Relaxed point defects in BiNbO4 (Pnna)

Each is one defect in a periodic cell, named by the atoms that it adds and removes. Nearby atoms may have rearranged, and its site needn't be the most stable one. Unless it was free, the lattice is the bulk crystal's, which may come from another functional.

Pt in place of one Bi atom (Bi15Nb16O64Pt, charge +1), loosely relaxed in r2SCAN:
96
Lattice="11.4203 0 0 5.7101 0 -10.0313 0 11.728 0" pbc="T T T"
O 13.442 3.634 -9.99
O 6.564 8.068 -10.002
O 12.275 8.106 -9.954
O 8.865 1.078 -9.706
O 16.842 10.648 -9.678
O 14.692 1.164 -9.596
O 11.009 10.569 -9.571
Pt 7.146 11.724 -9.605
Bi 12.858 0.007 -8.831
Nb 9.355 2.906 -8.788
Nb 15.131 2.933 -8.751
Nb 10.567 8.79 -8.752
Nb 16.336 8.813 -8.79
Bi 7.133 5.868 -8.641
Bi 12.842 5.867 -8.625
O 9.051 4.701 -7.992
O 5.218 7.023 -7.982
O 14.723 4.71 -7.932
O 10.96 7.013 -7.923
O 10.599 2.211 -7.585
O 13.451 2.245 -7.565
O 15.075 9.497 -7.593
O 7.768 2.305 -7.543
O 6.475 9.418 -7.488
O 12.218 9.482 -7.52
O 4.856 2.276 -7.428
O 9.395 9.425 -7.434
O 6.157 4.717 -7.105
O 11.863 4.696 -7.11
O 8.09 6.989 -7.073
O 13.812 7.017 -7.087
Bi 9.972 5.835 -6.411
Bi 4.288 5.874 -6.414
Nb 6.573 2.934 -6.268
Nb 12.265 2.925 -6.27
Nb 7.709 8.796 -6.258
Nb 13.435 8.806 -6.264
Bi 4.36 0.007 -6.159
Bi 9.935 11.721 -6.16
O 11.85 1.137 -5.489
O 13.868 10.584 -5.476
O 6.174 1.172 -5.4
O 8.122 10.551 -5.39
O 10.593 3.591 -5.058
O 3.71 8.125 -5.069
O 7.747 3.636 -4.966
O 13.443 3.598 -4.971
O 4.91 3.658 -4.994
O 9.392 8.054 -4.997
O 6.569 8.106 -4.902
O 12.287 8.142 -4.923
O 3.308 1.175 -4.663
O 9.015 1.158 -4.596
O 5.271 10.577 -4.578
O 10.974 10.558 -4.647
Bi 12.855 0.002 -3.962
Bi 7.147 0.007 -3.879
Nb 3.728 2.903 -3.771
Nb 4.872 8.792 -3.752
Nb 10.553 8.826 -3.769
Nb 9.408 2.94 -3.748
Bi 12.84 5.87 -3.711
Bi 7.128 5.875 -3.648
O 3.256 4.66 -2.905
O 9.028 4.733 -2.931
O 5.245 7.006 -2.906
O 11.021 7.078 -2.879
O 2.008 2.157 -2.486
O 4.902 2.159 -2.494
O 7.755 2.23 -2.511
O 10.605 2.231 -2.462
O 3.65 9.48 -2.472
O 6.493 9.527 -2.458
O 9.36 9.553 -2.496
O 12.25 9.592 -2.446
O 11.854 4.739 -2.166
O 6.148 4.685 -2.112
O 2.401 6.977 -2.15
O 8.108 7.041 -2.102
Bi 4.296 5.777 -1.394
Bi 9.962 5.941 -1.393
Nb 0.843 3.049 -1.322
Nb 2.013 8.682 -1.32
Nb 6.561 2.936 -1.234
Nb 7.713 8.801 -1.229
Bi 4.419 11.72 -1.129
Bi 9.885 11.724 -1.123
O 6.161 1.144 -0.367
O 8.148 10.57 -0.347
O 0.301 1.321 -0.195
O 2.575 10.399 -0.188
O 4.823 3.553 -0.109
O 9.466 8.15 -0.113
O 10.614 3.606 -0.03
O 2.026 3.677 -0.009
O 3.679 8.113 -0.04

Pt in place of one Bi atom (Bi15Nb16O64Pt, charge +3), loosely relaxed in r2SCAN:
96
Lattice="11.4203 0 0 5.7101 0 -10.0313 0 11.728 0" pbc="T T T"
O 13.44 3.677 -10.025
O 6.51 8.133 -9.986
O 12.264 8.098 -9.997
O 15.13 8.196 -9.967
O 7.764 3.471 -9.928
O 14.725 1.204 -9.71
O 10.969 10.563 -9.624
O 16.637 10.748 -9.471
O 8.749 1.009 -9.088
Pt 6.917 11.725 -9.064
Nb 14.887 3.029 -8.951
Bi 12.844 11.723 -8.934
Nb 9.458 2.933 -8.799
Nb 10.592 8.765 -8.772
Nb 16.353 8.848 -8.752
Bi 7.157 5.877 -8.61
Bi 12.866 5.924 -8.635
O 6.313 1.736 -8.028
O 14.83 4.738 -7.956
O 10.996 6.977 -7.946
O 8.951 4.535 -7.811
O 5.418 7.136 -7.829
O 4.937 2.061 -7.564
O 12.328 9.498 -7.604
O 6.768 9.941 -7.643
O 10.603 2.237 -7.464
O 13.583 2.263 -7.532
O 9.521 9.449 -7.405
O 15.234 9.435 -7.347
O 6.177 4.643 -7.164
O 11.888 4.679 -7.146
O 8.17 7.032 -7.137
O 13.887 7.023 -7.082
Bi 10.016 5.848 -6.395
Bi 4.318 5.934 -6.398
Nb 12.292 2.919 -6.279
Nb 13.436 8.806 -6.263
Nb 7.729 8.863 -6.32
Bi 4.339 11.644 -6.152
Bi 10 11.697 -6.175
Nb 6.317 2.995 -6.044
O 11.915 1.143 -5.474
O 6.248 1.141 -5.407
O 13.859 10.556 -5.414
O 8.196 10.529 -5.346
O 4.859 3.63 -5.077
O 6.42 8.249 -5.145
O 7.764 3.553 -5.005
O 10.662 3.622 -5.026
O 13.469 3.65 -4.993
O 9.293 8.089 -5.01
O 12.197 8.095 -5.035
O 3.603 8.085 -4.88
O 3.35 1.18 -4.652
O 9.062 1.158 -4.604
O 10.997 10.557 -4.62
O 5.256 10.608 -4.513
Bi 7.177 11.676 -3.86
Bi 12.838 11.687 -3.919
Nb 9.472 2.905 -3.78
Nb 10.547 8.791 -3.8
Nb 3.515 2.866 -3.678
Bi 12.903 5.91 -3.668
Nb 4.832 8.849 -3.697
Bi 7.209 5.899 -3.58
O 3.391 4.761 -2.99
O 11.003 7.019 -2.957
O 9.052 4.689 -2.915
O 5.348 7.091 -2.887
O 6.587 9.471 -2.563
O 7.803 2.203 -2.484
O 10.641 2.199 -2.452
O 2.065 2.281 -2.54
O 4.938 2.292 -2.532
O 12.26 9.498 -2.546
O 9.43 9.476 -2.443
O 3.707 9.631 -2.33
O 6.205 4.715 -2.092
O 11.975 4.712 -2.09
O 2.435 7.057 -2.11
O 8.186 7.02 -2.04
Nb 6.484 2.862 -1.378
Bi 4.324 5.898 -1.424
Bi 10.047 5.896 -1.422
Nb 1.993 8.787 -1.258
Bi 9.995 0.022 -1.184
Nb 0.788 2.981 -1.184
Nb 7.736 8.819 -1.248
Bi 4.048 11.695 -0.903
O 0.632 1.033 -0.59
O 8.126 10.601 -0.433
O 6.057 1.232 -0.327
O 2.254 10.54 -0.24
O 4.873 3.635 -0.029
O 10.645 3.562 -0.034
O 3.659 8.12 0

Pt in place of one Bi atom (Bi15Nb16O64Pt, charge -1), loosely relaxed in r2SCAN:
96
Lattice="11.4203 0 0 5.7101 0 -10.0313 0 11.728 0" pbc="T T T"
O 13.419 3.63 -9.977
O 7.718 3.689 -10.004
O 6.57 8.048 -9.982
O 12.282 8.111 -9.956
Pt 7.148 11.717 -9.902
O 8.846 1.123 -9.807
O 16.863 10.593 -9.797
O 14.637 1.201 -9.602
O 11.067 10.532 -9.588
Bi 12.855 0.002 -8.856
Nb 9.342 2.867 -8.824
Nb 15.145 2.954 -8.78
Nb 10.541 8.777 -8.786
Nb 16.35 8.851 -8.824
Bi 7.139 5.867 -8.67
Bi 12.843 5.875 -8.633
O 9.065 4.699 -8.02
O 5.213 7.028 -8.008
O 14.691 4.704 -7.901
O 11 7.035 -7.889
O 10.589 2.177 -7.598
O 15.098 9.542 -7.598
O 7.786 2.328 -7.502
O 13.46 2.254 -7.546
O 6.473 9.395 -7.471
O 12.22 9.48 -7.524
O 4.855 2.315 -7.43
O 9.411 9.397 -7.423
O 6.166 4.731 -7.108
O 11.855 4.688 -7.132
O 8.092 6.985 -7.087
O 13.832 7.037 -7.118
Bi 9.973 5.824 -6.43
Bi 4.295 5.895 -6.429
Nb 6.554 2.942 -6.272
Nb 12.256 2.922 -6.278
Nb 7.724 8.788 -6.265
Nb 13.438 8.813 -6.279
Bi 4.343 0.018 -6.156
Bi 9.941 11.707 -6.156
O 11.843 1.138 -5.471
O 13.863 10.589 -5.462
O 6.159 1.181 -5.393
O 8.125 10.546 -5.387
O 10.552 3.591 -5.092
O 3.731 8.133 -5.088
O 13.413 3.599 -4.972
O 4.873 3.667 -5.006
O 9.411 8.047 -4.999
O 12.294 8.141 -4.952
O 7.706 3.65 -4.936
O 6.587 8.093 -4.9
O 3.295 1.172 -4.641
O 8.999 1.16 -4.616
O 5.274 10.576 -4.597
O 10.975 10.565 -4.623
Bi 7.142 0.004 -3.882
Bi 12.85 0.002 -3.939
Nb 3.704 2.92 -3.754
Nb 9.381 2.947 -3.766
Nb 4.897 8.78 -3.766
Nb 10.575 8.807 -3.752
Bi 7.135 5.869 -3.626
Bi 12.845 5.868 -3.605
O 3.261 4.673 -2.897
O 9.032 4.73 -2.918
O 5.245 7.005 -2.9
O 11.017 7.061 -2.876
O 1.988 2.215 -2.494
O 4.902 2.182 -2.509
O 7.755 2.216 -2.505
O 10.589 2.257 -2.494
O 3.687 9.46 -2.483
O 6.512 9.532 -2.475
O 9.374 9.527 -2.498
O 12.288 9.519 -2.478
O 6.17 4.675 -2.105
O 11.84 4.717 -2.091
O 2.425 7.001 -2.077
O 8.092 7.044 -2.088
Bi 4.276 5.826 -1.364
Bi 9.991 5.893 -1.364
Nb 6.542 2.923 -1.231
Nb 0.809 2.95 -1.23
Nb 2.051 8.778 -1.227
Nb 7.733 8.808 -1.227
Bi 9.932 0.089 -1.109
Bi 4.363 11.629 -1.112
O 6.142 1.126 -0.382
O 8.159 10.59 -0.363
O 0.113 1.46 -0.109
O 4.838 3.543 -0.095
O 9.439 8.159 -0.086
O 2.773 10.242 -0.079
O 10.528 3.808 -0.027
O 3.754 7.892 -0.024

Pt in place of one Bi atom (Bi15Nb16O64Pt, atomic moments summing to 0.9 μB), loosely relaxed in r2SCAN:
96
Lattice="11.4203 0 0 5.7101 0 -10.0313 0 11.728 0" pbc="T T T"
O 13.415 3.635 -9.973
O 7.707 3.669 -10.004
O 6.58 8.071 -9.984
O 12.289 8.102 -9.952
O 8.855 1.1 -9.762
O 16.847 10.622 -9.749
Pt 7.143 11.723 -9.748
O 14.659 1.187 -9.592
O 11.038 10.541 -9.58
Bi 12.852 0.001 -8.841
Nb 9.35 2.883 -8.806
Nb 15.131 2.955 -8.768
Nb 10.563 8.77 -8.771
Nb 16.342 8.838 -8.807
Bi 7.138 5.869 -8.659
Bi 12.846 5.871 -8.623
O 9.062 4.701 -8.012
O 5.218 7.028 -8
O 14.703 4.709 -7.902
O 10.993 7.023 -7.888
O 10.598 2.19 -7.594
O 15.09 9.527 -7.592
O 7.788 2.314 -7.508
O 13.46 2.251 -7.545
O 6.473 9.413 -7.48
O 12.223 9.484 -7.522
O 4.868 2.305 -7.446
O 9.398 9.408 -7.445
O 6.169 4.729 -7.104
O 11.858 4.69 -7.117
O 8.092 6.987 -7.083
O 13.83 7.032 -7.102
Bi 9.971 5.825 -6.417
Bi 4.299 5.891 -6.419
Nb 6.562 2.938 -6.273
Nb 12.261 2.923 -6.271
Nb 7.717 8.793 -6.268
Nb 13.436 8.81 -6.27
Bi 4.346 0.016 -6.155
Bi 9.938 11.71 -6.158
O 11.843 1.137 -5.478
O 13.864 10.588 -5.466
O 6.161 1.179 -5.397
O 8.124 10.548 -5.391
O 10.564 3.589 -5.08
O 3.72 8.132 -5.076
O 13.419 3.6 -4.96
O 4.884 3.663 -5.008
O 9.401 8.052 -5.004
O 7.717 3.643 -4.94
O 6.577 8.1 -4.907
O 12.29 8.139 -4.939
O 3.295 1.177 -4.649
O 9.004 1.158 -4.609
O 5.27 10.578 -4.59
O 10.975 10.559 -4.634
Bi 12.849 0.004 -3.955
Bi 7.141 0.005 -3.883
Nb 3.717 2.914 -3.761
Nb 9.389 2.941 -3.76
Nb 4.891 8.786 -3.762
Nb 10.562 8.812 -3.762
Bi 12.846 5.866 -3.657
Bi 7.136 5.867 -3.638
O 3.262 4.67 -2.902
O 9.031 4.73 -2.923
O 5.248 7.004 -2.906
O 11.017 7.064 -2.885
O 2 2.197 -2.482
O 4.906 2.171 -2.507
O 7.76 2.218 -2.498
O 10.597 2.249 -2.482
O 3.678 9.463 -2.472
O 6.507 9.527 -2.469
O 9.369 9.537 -2.496
O 12.273 9.54 -2.466
O 6.163 4.678 -2.109
O 11.85 4.731 -2.123
O 2.415 6.986 -2.108
O 8.101 7.041 -2.094
Bi 4.288 5.811 -1.38
Bi 9.98 5.911 -1.38
Nb 0.818 3.002 -1.275
Nb 2.04 8.727 -1.275
Nb 6.548 2.928 -1.232
Nb 7.728 8.802 -1.23
Bi 9.894 0.053 -1.117
Bi 4.395 11.668 -1.12
O 6.148 1.133 -0.372
O 8.149 10.582 -0.353
O 0.191 1.387 -0.167
O 2.679 10.329 -0.153
O 4.822 3.541 -0.109
O 9.456 8.162 -0.099
O 10.545 3.733 -0.037
O 3.737 7.975 -0.032

Pt in place of one Bi atom (Bi15Nb16O64Pt, charge +2, atomic moments summing to 0.9 μB), loosely relaxed in r2SCAN:
96
Lattice="11.4203 0 0 5.7101 0 -10.0313 0 11.728 0" pbc="T T T"
O 13.434 3.623 -9.982
O 6.585 8.069 -10
O 12.277 8.117 -9.953
O 8.826 1.085 -9.716
O 16.877 10.642 -9.697
O 14.705 1.15 -9.587
O 10.988 10.582 -9.565
Pt 7.143 11.725 -9.628
Bi 12.854 0.003 -8.816
Nb 9.348 2.928 -8.777
Nb 16.345 8.793 -8.778
Nb 15.127 2.93 -8.742
Nb 10.569 8.792 -8.743
Bi 7.134 5.868 -8.633
Bi 12.844 5.869 -8.62
O 9.057 4.715 -7.995
O 5.217 7.015 -7.98
O 14.726 4.709 -7.934
O 10.963 7.017 -7.92
O 10.594 2.214 -7.593
O 13.45 2.243 -7.566
O 15.085 9.498 -7.599
O 7.771 2.309 -7.538
O 6.481 9.422 -7.495
O 12.226 9.488 -7.533
O 4.859 2.282 -7.424
O 9.401 9.425 -7.425
O 6.16 4.719 -7.098
O 11.861 4.699 -7.104
O 8.093 6.994 -7.073
O 13.818 7.018 -7.085
Bi 4.284 5.864 -6.405
Bi 9.977 5.85 -6.402
Nb 6.575 2.93 -6.261
Nb 12.264 2.924 -6.27
Nb 7.707 8.802 -6.254
Nb 13.435 8.809 -6.268
Bi 4.361 0.003 -6.159
Bi 9.929 11.723 -6.159
O 11.845 1.139 -5.494
O 13.867 10.584 -5.481
O 6.174 1.17 -5.401
O 8.119 10.552 -5.386
O 3.7 8.13 -5.055
O 7.749 3.639 -4.958
O 10.597 3.592 -5.049
O 13.444 3.596 -4.97
O 4.914 3.651 -4.983
O 9.381 8.06 -4.984
O 6.556 8.106 -4.909
O 12.277 8.144 -4.936
O 3.3 1.177 -4.671
O 10.975 10.557 -4.652
O 9.01 1.163 -4.593
O 5.268 10.576 -4.574
Bi 12.851 0.002 -3.967
Bi 7.144 0.006 -3.879
Nb 3.723 2.894 -3.772
Nb 4.878 8.791 -3.752
Nb 10.557 8.831 -3.771
Nb 9.406 2.939 -3.747
Bi 7.133 5.87 -3.655
Bi 12.843 5.866 -3.738
O 3.252 4.654 -2.911
O 9.026 4.732 -2.925
O 5.249 7.006 -2.902
O 11.026 7.081 -2.889
O 4.893 2.116 -2.491
O 2.003 2.156 -2.478
O 7.756 2.229 -2.507
O 10.606 2.214 -2.451
O 3.663 9.5 -2.45
O 6.502 9.527 -2.464
O 9.376 9.587 -2.487
O 12.264 9.585 -2.449
O 11.858 4.746 -2.184
O 2.402 6.97 -2.172
O 6.141 4.672 -2.125
O 8.117 7.048 -2.109
Bi 4.299 5.766 -1.401
Bi 9.965 5.956 -1.401
Nb 0.825 3.067 -1.344
Nb 2.035 8.661 -1.347
Nb 6.562 2.936 -1.235
Nb 7.712 8.796 -1.232
Bi 4.433 0.015 -1.134
Bi 9.86 11.701 -1.134
O 6.163 1.132 -0.376
O 8.142 10.577 -0.35
O 0.324 1.337 -0.152
O 4.809 3.539 -0.122
O 9.479 8.161 -0.12
O 2.54 10.381 -0.141
O 10.61 3.594 -0.037
O 2.004 3.676 -0.002
O 3.679 8.121 -0.042
